Relaxed structures from a DFT study of interstitial H in amorphous In-Ga-Zn oxide (In:Ga:Zn = 1:3:6)

They can include metastable forms and reference structures, such as a clean host or a free molecule. Learned potentials proposed many of the starting structures, and made any amorphous part.

A periodic cell (Ga21HIn7O84Zn42, charge +1), relaxed in r2SCAN:
155
Lattice="12.4726 0 0 0 12.4726 0 0 0 12.4726" pbc="T T T"
O 5.938 6.007 0.066
Zn 1.903 2.02 0.174
O 2.694 5.809 0.161
O 5.63 11.44 0.194
O 11.919 5.752 0.258
Zn 9.634 11.822 0.313
O 8.099 0.645 0.414
Ga 2.503 9.306 0.371
Ga 10.062 6.423 0.519
Zn 12.123 8.901 0.572
Ga 8.774 9.032 0.631
O 11.64 10.873 0.741
O 3.562 0.937 0.829
O 10.954 2.577 0.956
O 7.7 3.725 1.425
O 4.906 3.691 1.491
Zn 11.958 0.732 1.592
In 9.003 2.077 1.636
Zn 3.096 4.66 1.602
Zn 6.496 7.346 1.579
O 8.604 7.392 1.638
Zn 6.884 12.137 1.552
O 1.536 3.334 1.682
H 9.145 4.649 1.712
In 12.01 4.296 1.787
O 9.965 5.161 1.946
Zn 2.269 11.609 1.935
Ga 4.477 1.967 2.041
O 9.158 10.259 1.975
O 1.881 9.581 2.071
O 10.182 0.315 2.269
O 11.509 8.675 2.381
Ga 10.976 10.451 2.438
O 6.098 1.262 2.508
Ga 6.385 4.32 2.586
O 1.02 0.395 2.678
O 5.17 8.421 2.653
O 0.463 6.019 2.999
O 6.706 10.974 3.008
O 6.44 6.043 3.082
O 3.547 5.189 3.409
Zn 8.827 6.487 3.356
Ga 5.162 10.085 3.35
O 3.663 11.163 3.389
O 3.474 1.976 3.626
In 1.236 2.244 3.551
Ga 12.073 7.533 3.622
O 11.695 3.362 3.683
Zn 8.197 9.947 3.654
Zn 4.762 6.853 3.768
Zn 2.325 8.957 3.753
O 8.552 1.882 3.899
O 11.2 11.02 4.12
Ga 6.7 1.801 4.171
Zn 2.014 6.019 4.176
O 6.038 3.543 4.3
In 9.891 0.169 4.386
O 8.531 4.851 4.393
Zn 3.9 0.24 4.504
Zn 4.037 3.656 4.514
O 10.656 6.701 4.457
Zn 9.705 3.345 4.633
O 8.094 8.264 4.594
Zn 11.706 5.03 4.815
O 3.16 7.587 4.752
O 0.636 8.499 4.878
O 8.456 11.294 5.249
O 5.576 9.952 5.258
O 5.736 0.806 5.379
Zn 12.118 10.076 5.495
O 1.211 2.184 5.575
In 7.06 5.258 5.715
O 0.837 5.596 5.755
O 5.737 6.912 5.763
Zn 9.653 7.694 5.755
Ga 6.659 8.516 5.801
Zn 6.656 11.605 5.792
O 10.582 1.041 6.058
O 10.715 3.979 6.215
O 3.502 4.158 6.231
O 3.265 12.184 6.313
Zn 11.911 2.48 6.422
Zn 1.447 0.485 6.505
O 10.586 9.21 6.481
Zn 3.951 7.21 6.572
Zn 1.045 7.464 6.614
Zn 4.208 10.516 6.707
O 0.41 11.272 6.814
Zn 9.021 10.398 6.86
Ga 1.921 4.684 6.957
O 8.681 6.443 6.971
Zn 4.729 0.771 7.226
O 7.606 9.067 7.303
O 6.519 4.37 7.447
Zn 9.828 4.997 7.521
O 4.327 8.848 7.524
Zn 11.283 12.424 7.519
Zn 4.742 3.737 7.59
O 2.521 6.416 7.57
O 5.742 11.611 7.616
O 0.131 1.345 7.86
O 0.39 8.595 8.024
Ga 11.15 9.326 8.296
O 4.247 2.07 8.414
Ga 8.234 7.658 8.367
Zn 1.253 10.599 8.392
O 10.134 11.08 8.358
O 1.3 3.988 8.509
O 9.837 8.232 9.07
Zn 6.273 5.188 9.233
O 10.287 4.798 9.303
Ga 4.182 8.769 9.338
Zn 2.815 5.714 9.446
Ga 5.993 11.56 9.441
In 1.201 1.981 9.489
O 7.044 6.942 9.503
O 4.407 4.468 9.582
O 2.532 9.669 9.587
Zn 12.221 4.717 9.651
O 1.272 12.2 9.699
O 7.487 0.014 9.908
Zn 0.994 8.299 9.939
Zn 9.233 11.698 10.035
O 3.986 7.145 10.067
O 5.582 9.835 10.088
Ga 4.342 2.689 10.159
O 0.965 6.247 10.197
O 11.969 9.796 10.153
O 4.471 12.354 10.252
O 7.222 4.032 10.494
Zn 2.855 11.397 10.52
O 12.245 3.03 10.609
Ga 9.056 4.321 10.6
Zn 10.198 9.071 10.742
O 2.713 2.303 10.899
O 10.613 0.163 11.117
Zn 7.639 1.595 11.084
O 9.337 2.611 11.223
In 0.047 11.585 11.347
Zn 7.31 6.834 11.397
O 5.622 2.083 11.463
Ga 11.103 1.988 11.578
O 9.009 10.338 11.611
O 8.969 5.819 11.676
Zn 4.265 6.759 11.929
Ga 4.789 0.462 11.973
Ga 5.654 9.741 11.962
Ga 1.054 6.319 12.056
O 1.155 8.225 12.076
O 0.308 0.996 12.303
Zn 6.387 4.058 12.288
O 2.099 11.046 12.307
O 10.392 8.168 12.412
O 4.153 8.751 12.374
O 7.023 8.619 12.466

A periodic cell (Ga21HIn7O84Zn42, charge +1), relaxed in HSE06:
155
Lattice="12.4726 0 0 0 12.4726 0 0 0 12.4726" pbc="T T T"
O 5.944 6.019 0.059
Zn 1.906 2.014 0.152
O 2.693 5.821 0.177
O 5.635 11.449 0.18
O 11.93 5.747 0.274
Zn 9.625 11.819 0.313
O 8.104 0.649 0.425
Ga 2.501 9.305 0.361
Ga 10.069 6.42 0.515
Zn 12.134 8.903 0.604
Ga 8.785 9.029 0.625
O 3.576 0.964 0.807
O 11.643 10.879 0.755
O 10.933 2.58 0.955
O 7.702 3.716 1.437
O 4.906 3.698 1.499
Zn 11.947 0.73 1.59
In 8.999 2.07 1.644
Zn 3.089 4.661 1.612
Zn 6.507 7.346 1.575
O 8.611 7.391 1.624
Zn 6.866 12.143 1.552
O 1.528 3.33 1.678
H 9.148 4.646 1.705
In 12.005 4.29 1.786
O 9.961 5.159 1.936
Ga 4.477 1.977 2.034
O 9.156 10.256 1.97
Zn 2.226 11.572 1.952
O 1.876 9.557 2.06
O 10.175 0.321 2.287
O 11.507 8.688 2.404
Ga 10.964 10.456 2.444
O 6.089 1.266 2.506
Ga 6.384 4.318 2.589
O 1.013 0.394 2.671
O 5.184 8.421 2.655
O 0.462 6.026 3.012
O 6.694 10.978 3.011
O 6.443 6.038 3.074
Zn 8.835 6.483 3.348
O 3.541 5.191 3.418
Ga 5.166 10.075 3.359
O 3.641 11.118 3.416
In 1.237 2.236 3.53
O 3.473 1.971 3.613
Ga 12.076 7.537 3.631
O 11.706 3.366 3.668
Zn 8.192 9.959 3.652
Zn 4.764 6.853 3.759
Zn 2.326 8.992 3.771
O 8.547 1.88 3.899
O 11.195 11.03 4.121
Ga 6.697 1.805 4.162
Zn 2.016 6.039 4.182
O 6.037 3.541 4.294
In 9.888 0.17 4.391
O 8.523 4.86 4.407
Zn 3.892 0.232 4.493
Zn 4.037 3.657 4.511
O 10.662 6.701 4.456
Zn 9.691 3.348 4.64
O 8.102 8.27 4.587
O 3.167 7.599 4.745
Zn 11.723 5.028 4.807
O 0.64 8.506 4.88
O 8.462 11.297 5.25
O 5.592 9.944 5.26
O 5.74 0.8 5.359
O 1.184 2.132 5.534
Zn 12.107 10.077 5.498
In 7.068 5.275 5.721
Zn 9.651 7.686 5.75
O 0.844 5.601 5.763
O 5.749 6.916 5.76
Ga 6.677 8.511 5.791
Zn 6.66 11.609 5.782
O 10.556 1.037 6.063
O 10.724 3.973 6.201
O 3.474 4.095 6.238
O 3.272 12.186 6.309
Zn 11.909 2.458 6.403
Zn 1.441 0.461 6.496
O 10.583 9.202 6.481
Zn 3.956 7.241 6.561
Zn 1.041 7.462 6.623
Zn 4.235 10.523 6.709
O 0.398 11.259 6.83
Zn 9.021 10.389 6.859
Ga 1.925 4.691 6.963
O 8.695 6.44 6.978
Zn 4.739 0.766 7.204
O 7.615 9.05 7.296
O 6.521 4.381 7.431
Zn 9.838 4.981 7.513
O 4.296 8.861 7.539
Zn 11.279 12.426 7.517
Zn 4.745 3.744 7.586
O 2.539 6.409 7.562
O 5.755 11.611 7.617
O 0.14 1.338 7.854
O 0.371 8.579 8.037
Ga 11.139 9.319 8.29
O 4.347 2.064 8.419
Ga 8.242 7.652 8.368
Zn 1.2 10.604 8.442
O 10.133 11.074 8.357
O 1.275 3.981 8.491
O 9.835 8.241 9.077
Zn 6.287 5.176 9.227
O 10.287 4.8 9.298
Ga 4.168 8.784 9.348
Zn 2.828 5.733 9.446
Ga 5.985 11.568 9.441
In 1.174 1.988 9.486
O 7.059 6.932 9.501
O 4.405 4.469 9.57
O 2.521 9.676 9.602
Zn 12.222 4.714 9.651
O 1.251 12.213 9.724
O 7.485 0.005 9.912
Zn 0.992 8.296 9.947
Zn 9.234 11.69 10.035
Ga 4.343 2.692 10.147
O 3.978 7.166 10.082
O 5.572 9.846 10.09
O 11.981 9.817 10.146
O 0.972 6.24 10.21
O 4.464 12.346 10.258
O 7.232 4.04 10.5
Zn 2.837 11.407 10.527
O 12.233 3.021 10.608
Ga 9.064 4.322 10.595
Zn 10.231 9.065 10.75
O 2.703 2.308 10.863
O 10.609 0.163 11.129
Zn 7.641 1.595 11.075
O 9.339 2.61 11.2
Zn 7.323 6.835 11.394
In 0.037 11.595 11.362
O 5.62 2.089 11.451
Ga 11.092 1.988 11.581
O 9.03 10.328 11.609
O 8.986 5.818 11.669
Zn 4.263 6.772 11.941
Ga 4.797 0.472 11.964
Ga 5.659 9.746 11.96
Ga 1.058 6.32 12.063
O 1.15 8.223 12.083
O 0.296 1.003 12.308
Zn 6.401 4.072 12.293
O 2.086 11.043 12.316
O 10.409 8.164 12.421
O 4.158 8.768 12.384
O 7.033 8.632 12.459

A periodic cell (Ga21HIn7O84Zn42, charge +1), relaxed in r2SCAN:
155
Lattice="12.4726 0 0 0 12.4726 0 0 0 12.4726" pbc="T T T"
O 2.782 5.783 0.116
O 5.976 5.992 0.129
Zn 1.887 2.055 0.17
O 5.638 11.454 0.207
Ga 10.322 6.235 0.259
Zn 9.556 11.841 0.333
O 8.04 0.681 0.432
Ga 2.497 9.284 0.371
Zn 12.146 8.86 0.64
Ga 8.781 9.008 0.618
O 11.699 10.834 0.749
O 3.52 0.945 0.812
O 11.024 2.631 0.954
O 7.543 3.66 1.376
In 9.02 2.229 1.496
O 4.823 3.666 1.503
Zn 11.939 0.793 1.588
Zn 3.073 4.67 1.616
Zn 6.882 12.138 1.607
O 1.518 3.354 1.692
Zn 6.433 7.359 1.662
In 12.035 4.394 1.811
O 10.205 5.439 1.87
O 9.17 10.371 1.869
Zn 2.22 11.604 1.913
Ga 4.421 1.949 2.063
O 8.344 7.8 2.057
O 1.832 9.563 2.053
O 10.143 0.42 2.224
O 11.43 8.709 2.418
Ga 10.961 10.492 2.426
O 5.995 1.177 2.58
Ga 6.311 4.32 2.555
O 0.994 0.411 2.663
O 5.074 8.427 2.692
O 0.562 6.153 2.833
O 6.742 10.852 2.98
Zn 9.029 6.305 3.129
O 6.368 6.008 3.164
Zn 8.043 9.452 3.275
O 3.527 5.21 3.422
Ga 5.135 10.101 3.383
O 3.624 11.168 3.373
O 3.409 1.989 3.642
In 1.186 2.258 3.557
Ga 12.065 7.526 3.586
O 11.69 3.44 3.705
Zn 4.716 6.874 3.832
Zn 2.308 8.987 3.751
O 8.508 1.89 3.952
Zn 1.991 6.063 4.128
O 11.159 11.112 4.105
Ga 6.656 1.813 4.191
In 9.69 0.104 4.285
O 6.007 3.551 4.289
O 8.585 4.862 4.348
Zn 3.859 0.247 4.495
Zn 9.748 3.356 4.528
Zn 4.009 3.668 4.512
O 10.708 6.687 4.496
O 3.101 7.623 4.804
O 8.02 8.398 4.83
O 0.598 8.542 4.841
Zn 11.657 5.025 4.932
O 5.499 10.01 5.293
O 5.645 0.845 5.399
Zn 12.02 10.069 5.454
O 8.395 11.519 5.493
O 1.139 2.145 5.575
In 7.044 5.343 5.575
O 0.84 5.652 5.709
Zn 9.602 7.677 5.701
O 5.701 6.963 5.8
Zn 6.577 11.644 5.827
Ga 6.568 8.607 5.963
O 10.472 0.982 6.093
O 3.473 4.168 6.237
O 10.657 3.888 6.26
O 3.19 12.167 6.298
Zn 1.368 0.436 6.427
H 9.687 1.37 6.5
O 10.544 9.193 6.487
Zn 3.93 7.211 6.592
Zn 1.03 7.514 6.55
Zn 4.129 10.522 6.722
Zn 12.139 2.761 6.754
O 0.363 11.233 6.787
Ga 1.911 4.744 6.945
Zn 8.961 10.356 6.863
O 8.656 6.452 6.966
Zn 4.625 0.777 7.221
O 6.538 4.383 7.328
Zn 4.781 3.72 7.53
Zn 9.742 4.982 7.508
O 4.38 8.85 7.523
O 7.538 9.111 7.476
O 2.505 6.422 7.599
O 5.641 11.635 7.646
Zn 11.299 12.324 7.59
O 0.081 1.247 7.871
O 0.39 8.597 8.006
O 0.905 3.848 8.163
Ga 11.129 9.287 8.29
O 4.17 2.102 8.394
Ga 8.247 7.647 8.39
Zn 1.235 10.575 8.374
O 10.124 11.033 8.395
Zn 6.334 5.141 9.143
O 9.874 8.163 9.099
O 10.25 4.737 9.281
Ga 4.235 8.807 9.338
Zn 2.963 5.813 9.448
Ga 5.97 11.599 9.448
In 1.164 1.89 9.493
O 4.426 4.481 9.531
O 7.073 6.878 9.511
Zn 12.201 4.702 9.624
O 2.551 9.653 9.556
O 1.254 12.151 9.704
O 7.485 0.029 9.904
Zn 1.01 8.289 9.911
Ga 4.302 2.708 10.139
O 1.075 6.197 10.09
O 4.107 7.196 10.102
O 5.59 9.879 10.111
Zn 9.213 11.653 10.061
O 11.99 9.756 10.164
O 4.439 12.38 10.268
O 7.205 3.967 10.447
O 12.193 2.978 10.511
Zn 2.852 11.367 10.522
Ga 9.026 4.283 10.584
Zn 10.25 9.016 10.773
O 2.646 2.397 10.862
Zn 7.604 1.59 11.101
O 10.585 0.159 11.151
O 9.315 2.621 11.344
O 5.568 2.103 11.449
Zn 7.295 6.828 11.405
In 0.024 11.558 11.369
Ga 11.115 1.985 11.587
O 8.965 5.807 11.627
O 9.049 10.297 11.589
Ga 4.779 0.467 11.992
Ga 1.172 6.273 11.954
Zn 4.337 6.791 11.972
Ga 5.673 9.753 11.98
O 1.151 8.177 12.068
O 0.313 0.999 12.276
Zn 6.359 4.03 12.259
O 2.095 11.021 12.298
O 12.055 5.535 12.424
O 7.035 8.594 12.426
O 4.167 8.766 12.405
O 10.366 8.073 12.465

A periodic cell (Ga21HIn7O84Zn42, charge +1), relaxed in HSE06:
155
Lattice="12.4726 0 0 0 12.4726 0 0 0 12.4726" pbc="T T T"
O 2.779 5.794 0.133
O 5.983 6.002 0.119
Zn 1.892 2.047 0.154
O 5.645 11.46 0.191
Ga 10.336 6.237 0.257
Zn 9.549 11.835 0.326
O 8.048 0.68 0.436
Ga 2.496 9.278 0.361
Ga 8.791 9.006 0.604
Zn 12.162 8.872 0.671
O 3.535 0.968 0.793
O 11.703 10.849 0.767
O 10.993 2.63 0.948
O 7.541 3.64 1.391
In 9.011 2.211 1.507
O 4.819 3.668 1.517
Zn 11.922 0.795 1.583
Zn 3.063 4.666 1.626
Zn 6.866 12.139 1.604
O 1.506 3.347 1.693
Zn 6.444 7.345 1.654
In 12.027 4.388 1.81
O 10.211 5.44 1.862
O 9.165 10.371 1.852
Zn 2.157 11.561 1.924
O 8.348 7.799 2.039
O 1.818 9.534 2.039
Ga 4.419 1.952 2.06
O 10.132 0.426 2.25
O 11.425 8.725 2.437
Ga 10.941 10.501 2.432
O 5.99 1.179 2.577
Ga 6.305 4.309 2.561
O 0.98 0.41 2.659
O 5.103 8.423 2.693
O 0.55 6.155 2.849
O 6.73 10.852 2.982
Zn 9.042 6.303 3.123
O 6.368 5.995 3.157
Zn 8.028 9.441 3.246
O 3.517 5.207 3.432
Ga 5.14 10.086 3.395
O 3.587 11.097 3.416
In 1.183 2.249 3.543
O 3.403 1.974 3.632
Ga 12.071 7.539 3.593
O 11.693 3.442 3.69
Zn 4.719 6.87 3.817
Zn 2.318 9.048 3.773
O 8.504 1.888 3.964
Zn 1.993 6.092 4.127
O 11.146 11.118 4.109
Ga 6.653 1.809 4.185
In 9.693 0.113 4.303
O 6.003 3.541 4.287
O 8.582 4.876 4.363
Zn 3.845 0.228 4.486
Zn 9.738 3.362 4.542
Zn 4.005 3.662 4.507
O 10.717 6.694 4.494
O 3.111 7.64 4.786
O 8.038 8.404 4.815
O 0.607 8.555 4.844
Zn 11.674 5.029 4.91
O 5.518 9.999 5.298
O 5.646 0.827 5.376
O 1.107 2.108 5.543
Zn 12.015 10.076 5.46
O 8.406 11.543 5.514
In 7.048 5.353 5.577
O 0.846 5.657 5.71
Zn 9.607 7.675 5.699
O 5.715 6.968 5.793
Zn 6.586 11.643 5.827
Ga 6.596 8.599 5.943
O 10.452 0.992 6.113
O 10.672 3.897 6.245
O 3.445 4.091 6.244
O 3.194 12.171 6.299
Zn 1.367 0.424 6.431
H 9.66 1.355 6.519
O 10.544 9.193 6.487
Zn 3.932 7.246 6.572
Zn 1.023 7.511 6.557
Zn 12.144 2.752 6.745
Zn 4.156 10.531 6.724
O 0.355 11.226 6.808
Ga 1.912 4.742 6.939
Zn 8.965 10.356 6.866
O 8.67 6.456 6.971
Zn 4.639 0.772 7.197
O 6.541 4.403 7.314
Zn 4.786 3.732 7.526
Zn 9.752 4.976 7.497
O 4.333 8.861 7.54
O 7.546 9.098 7.461
O 2.525 6.408 7.58
O 5.652 11.633 7.649
Zn 11.299 12.332 7.588
O 0.094 1.246 7.876
O 0.373 8.582 8.016
O 0.9 3.85 8.151
Ga 11.121 9.283 8.282
O 4.3 2.092 8.403
Ga 8.253 7.645 8.388
Zn 1.187 10.578 8.425
O 10.131 11.03 8.395
Zn 6.339 5.142 9.137
O 9.871 8.174 9.102
O 10.251 4.743 9.273
Ga 4.215 8.818 9.349
Zn 2.969 5.825 9.437
Ga 5.96 11.604 9.45
In 1.136 1.889 9.507
O 4.423 4.482 9.52
O 7.082 6.879 9.505
Zn 12.204 4.697 9.613
O 2.536 9.661 9.577
O 1.235 12.164 9.732
O 7.482 0.017 9.905
Zn 1.007 8.286 9.919
Ga 4.313 2.71 10.13
O 1.078 6.194 10.099
O 4.088 7.211 10.114
O 5.573 9.886 10.112
Zn 9.214 11.646 10.057
O 12.004 9.777 10.159
O 4.432 12.372 10.276
O 12.183 2.977 10.514
O 7.214 3.991 10.452
Zn 2.836 11.377 10.536
Ga 9.033 4.288 10.574
O 2.646 2.392 10.829
Zn 10.282 9.011 10.777
Zn 7.61 1.583 11.092
O 10.584 0.16 11.159
O 9.314 2.618 11.305
O 5.574 2.107 11.441
Zn 7.311 6.828 11.398
In 0.012 11.568 11.385
Ga 11.1 1.988 11.587
O 8.987 5.808 11.622
O 9.07 10.288 11.58
Ga 4.789 0.477 11.984
Ga 1.177 6.274 11.957
Zn 4.333 6.795 11.978
Ga 5.677 9.754 11.976
O 1.147 8.174 12.073
O 0.302 1.008 12.278
Zn 6.383 4.043 12.263
O 2.082 11.016 12.311
O 12.068 5.536 12.442
O 7.048 8.605 12.408
O 4.172 8.777 12.417
O 10.383 8.073 12.47

A periodic cell (Ga21HIn7O84Zn42, charge +1), relaxed in r2SCAN:
155
Lattice="12.4726 0 0 0 12.4726 0 0 0 12.4726" pbc="T T T"
O 7.088 8.6 0.034
Zn 1.93 2.066 0.106
O 11.939 5.673 0.131
O 5.943 6.011 0.11
O 2.709 5.894 0.174
O 5.76 11.503 0.216
Ga 2.497 9.279 0.325
Zn 9.549 11.934 0.337
O 8.162 0.883 0.525
Ga 10.039 6.27 0.508
Zn 12.148 8.842 0.655
Ga 8.856 8.949 0.679
O 11.736 10.789 0.689
O 3.527 0.922 0.787
O 11.152 2.483 1.018
In 9.11 2.706 1.316
O 7.378 3.742 1.293
O 4.703 3.71 1.504
Zn 12.019 0.702 1.557
O 1.591 3.34 1.607
Zn 3.018 4.751 1.638
Zn 6.971 12.29 1.614
O 8.676 7.243 1.686
Zn 6.641 7.3 1.683
In 12.101 4.359 1.796
O 10.024 4.88 1.808
Zn 2.232 11.559 1.86
Ga 4.355 1.981 2.035
O 1.851 9.525 2.016
O 9.102 10.214 1.978
O 10.312 0.065 2.198
O 11.437 8.783 2.427
Ga 10.93 10.605 2.399
O 5.945 1.261 2.52
Ga 6.18 4.341 2.511
O 1.046 0.343 2.696
O 5.307 8.447 2.669
O 0.556 6.178 2.834
O 6.704 11.102 3.071
O 6.457 5.984 3.208
Zn 9.066 5.977 3.182
Ga 5.207 10.116 3.361
O 3.598 11.061 3.418
In 1.251 2.222 3.476
O 3.554 5.283 3.459
Ga 12.064 7.575 3.56
O 3.405 1.98 3.659
O 12.03 3.436 3.712
Zn 8.18 9.983 3.664
Zn 4.774 6.95 3.799
Zn 2.345 9.135 3.776
O 8.498 1.835 3.924
Ga 6.66 1.809 4.123
Zn 2 6.182 4.118
O 11.131 11.026 4.169
In 9.848 0.191 4.302
O 5.975 3.549 4.26
O 10.685 6.641 4.381
Zn 3.869 0.201 4.477
Zn 4.018 3.719 4.497
O 8.65 4.681 4.563
O 8.022 8.382 4.673
Zn 11.675 4.992 4.841
O 3.159 7.71 4.763
O 0.626 8.539 4.832
Zn 9.584 3.041 5.096
O 5.549 10.009 5.284
O 8.459 11.35 5.289
O 5.668 0.825 5.355
In 6.999 5.319 5.542
Zn 12.011 10.018 5.473
O 1.291 1.997 5.606
Zn 9.579 7.649 5.602
O 0.836 5.722 5.699
O 5.697 6.976 5.762
Zn 6.653 11.661 5.762
O 10.554 1.262 5.932
H 2.079 2.521 5.91
Ga 6.62 8.58 5.874
O 3.176 3.785 6.204
O 10.79 4.023 6.313
O 3.24 12.156 6.312
Zn 0.979 7.527 6.549
O 10.528 9.114 6.483
Zn 1.401 0.25 6.599
Zn 3.928 7.312 6.569
Zn 4.227 10.54 6.75
Zn 12.042 2.658 6.763
Zn 8.976 10.341 6.836
O 8.632 6.486 6.944
O 0.269 11.161 6.862
Ga 1.838 4.803 6.963
Zn 4.729 0.788 7.189
O 6.344 4.419 7.267
O 7.537 9.109 7.4
Zn 11.12 12.45 7.357
Zn 4.612 3.735 7.503
Zn 9.803 5.111 7.502
O 2.605 6.368 7.594
O 4.38 8.878 7.576
O 5.758 11.662 7.642
O 0.093 1.186 7.858
O 0.359 8.511 8.04
O 0.872 3.825 8.143
Ga 11.11 9.306 8.275
O 10.087 11.093 8.312
O 4.166 2.061 8.374
Ga 8.223 7.675 8.374
Zn 1.129 10.559 8.486
Zn 6.328 5.121 9.098
O 9.815 8.246 9.113
O 10.273 4.754 9.263
Ga 4.239 8.826 9.391
In 1.155 1.89 9.481
O 4.421 4.46 9.512
Zn 2.967 5.808 9.499
O 7.057 6.869 9.484
Ga 6.025 11.615 9.466
Zn 12.206 4.7 9.606
O 2.542 9.655 9.594
O 1.295 12.174 9.711
Zn 1.014 8.26 9.917
O 7.517 0.068 9.971
Zn 9.25 11.67 10.045
Ga 4.322 2.674 10.108
O 1.062 6.148 10.133
O 4.088 7.209 10.141
O 11.979 9.824 10.07
O 5.63 9.892 10.146
O 4.487 12.392 10.279
O 7.253 3.924 10.371
O 12.221 2.999 10.535
Zn 2.889 11.392 10.519
Ga 9.053 4.351 10.569
O 2.659 2.412 10.813
Zn 10.253 9.062 10.794
O 10.603 0.209 11.123
Zn 7.651 1.648 11.147
Zn 7.267 6.869 11.386
In 0.032 11.554 11.351
O 5.575 2.137 11.453
O 9.387 2.757 11.477
Ga 11.178 1.974 11.608
O 8.923 5.846 11.61
O 9.081 10.366 11.652
Ga 4.835 0.475 12.005
Ga 1.067 6.298 12.005
Zn 4.302 6.841 12.026
O 1.136 8.21 12.006
Ga 5.741 9.779 12.03
Zn 6.311 4.09 12.145
O 0.38 0.975 12.242
O 2.127 11.03 12.286
O 10.415 8.073 12.427
O 4.205 8.819 12.421

A periodic cell (Ga21HIn7O84Zn42, charge +1), relaxed in HSE06:
155
Lattice="12.4726 0 0 0 12.4726 0 0 0 12.4726" pbc="T T T"
O 7.099 8.614 0.025
Zn 1.937 2.057 0.087
O 11.954 5.681 0.143
O 5.948 6.024 0.091
O 2.711 5.91 0.185
O 5.776 11.516 0.197
Ga 2.499 9.281 0.323
Zn 9.552 11.943 0.348
O 8.172 0.905 0.516
Ga 10.052 6.28 0.502
Zn 12.155 8.859 0.68
Ga 8.862 8.954 0.68
O 11.739 10.807 0.711
O 3.549 0.947 0.767
O 11.145 2.492 1.006
In 9.117 2.756 1.218
O 7.377 3.743 1.296
O 4.709 3.711 1.511
Zn 11.998 0.706 1.566
O 1.592 3.337 1.589
Zn 3.018 4.745 1.633
Zn 6.964 12.312 1.611
O 8.679 7.244 1.671
Zn 6.644 7.297 1.679
In 12.108 4.363 1.79
O 10.034 4.884 1.791
Zn 2.186 11.53 1.878
Ga 4.364 1.984 2.03
O 1.849 9.507 2.014
O 9.102 10.214 1.979
O 10.3 0.066 2.23
O 11.438 8.797 2.446
Ga 10.918 10.612 2.416
O 5.952 1.277 2.527
Ga 6.181 4.331 2.521
O 1.037 0.353 2.694
O 5.311 8.448 2.67
O 0.545 6.186 2.841
O 6.694 11.105 3.063
O 6.437 5.978 3.197
Zn 9.077 5.977 3.17
Ga 5.209 10.112 3.363
O 3.591 11.037 3.43
In 1.265 2.224 3.454
O 3.534 5.275 3.459
O 3.404 1.972 3.643
Ga 12.059 7.578 3.568
O 12.074 3.449 3.689
Zn 8.174 9.997 3.665
Zn 4.763 6.947 3.786
Zn 2.339 9.142 3.786
Ga 6.638 1.805 4.145
O 8.465 1.797 4.055
Zn 1.991 6.183 4.121
O 11.13 11.032 4.181
In 9.848 0.187 4.333
O 5.963 3.547 4.263
O 10.685 6.638 4.38
Zn 3.857 0.189 4.475
Zn 4.005 3.715 4.491
O 8.622 4.7 4.558
O 8.029 8.383 4.662
Zn 11.681 4.984 4.831
O 3.155 7.706 4.757
O 0.622 8.536 4.841
Zn 9.52 3.05 5.124
O 5.562 10 5.282
O 8.461 11.34 5.3
O 5.648 0.807 5.352
In 6.987 5.327 5.539
Zn 12.005 10.017 5.484
O 1.295 1.986 5.578
Zn 9.576 7.646 5.6
O 0.831 5.717 5.706
O 5.702 6.978 5.756
Zn 6.655 11.662 5.759
H 2.07 2.512 5.895
Ga 6.635 8.572 5.857
O 10.575 1.229 5.956
O 3.171 3.771 6.205
O 10.775 4.001 6.288
O 3.238 12.145 6.312
O 10.526 9.106 6.49
Zn 1.4 0.238 6.582
Zn 3.928 7.323 6.56
Zn 0.967 7.519 6.558
Zn 12.026 2.616 6.72
Zn 4.25 10.536 6.746
Zn 8.975 10.329 6.847
O 8.648 6.483 6.95
O 0.277 11.148 6.877
Ga 1.835 4.792 6.955
Zn 4.724 0.767 7.184
O 6.348 4.426 7.253
O 7.538 9.088 7.39
Zn 11.141 12.433 7.379
Zn 4.615 3.738 7.499
Zn 9.818 5.099 7.49
O 2.611 6.351 7.579
O 4.341 8.88 7.586
O 5.764 11.652 7.647
O 0.123 1.181 7.851
O 0.868 3.823 8.133
O 0.338 8.493 8.053
Ga 11.101 9.292 8.277
O 10.09 11.08 8.321
O 4.237 2.061 8.373
Ga 8.228 7.666 8.372
Zn 1.093 10.568 8.53
Zn 6.339 5.109 9.091
O 9.805 8.254 9.124
O 10.282 4.765 9.255
Ga 4.224 8.838 9.397
In 1.144 1.893 9.472
O 4.422 4.461 9.505
Zn 2.974 5.821 9.486
O 7.074 6.853 9.482
Ga 6.019 11.615 9.467
Zn 12.218 4.696 9.6
O 2.533 9.665 9.608
O 1.274 12.186 9.741
Zn 1.014 8.26 9.924
O 7.516 0.063 9.96
Ga 4.323 2.679 10.098
O 1.069 6.15 10.144
O 4.073 7.225 10.146
O 11.986 9.838 10.073
O 5.621 9.896 10.148
Zn 9.252 11.668 10.052
O 4.483 12.382 10.282
O 7.27 3.923 10.373
O 12.224 2.99 10.526
Zn 2.872 11.402 10.532
Ga 9.064 4.364 10.554
O 2.655 2.403 10.782
Zn 10.268 9.065 10.802
O 10.607 0.213 11.13
Zn 7.648 1.652 11.121
O 5.574 2.143 11.436
Zn 7.285 6.876 11.385
In 0.025 11.561 11.371
O 9.403 2.767 11.452
Ga 11.193 1.969 11.605
O 8.941 5.844 11.608
O 9.1 10.37 11.658
Ga 4.844 0.484 11.992
Ga 1.076 6.309 12.01
Zn 4.3 6.855 12.027
O 1.134 8.215 12.017
Ga 5.746 9.787 12.029
Zn 6.313 4.106 12.146
O 0.372 0.977 12.254
O 2.12 11.029 12.302
O 10.425 8.081 12.437
O 4.209 8.837 12.428
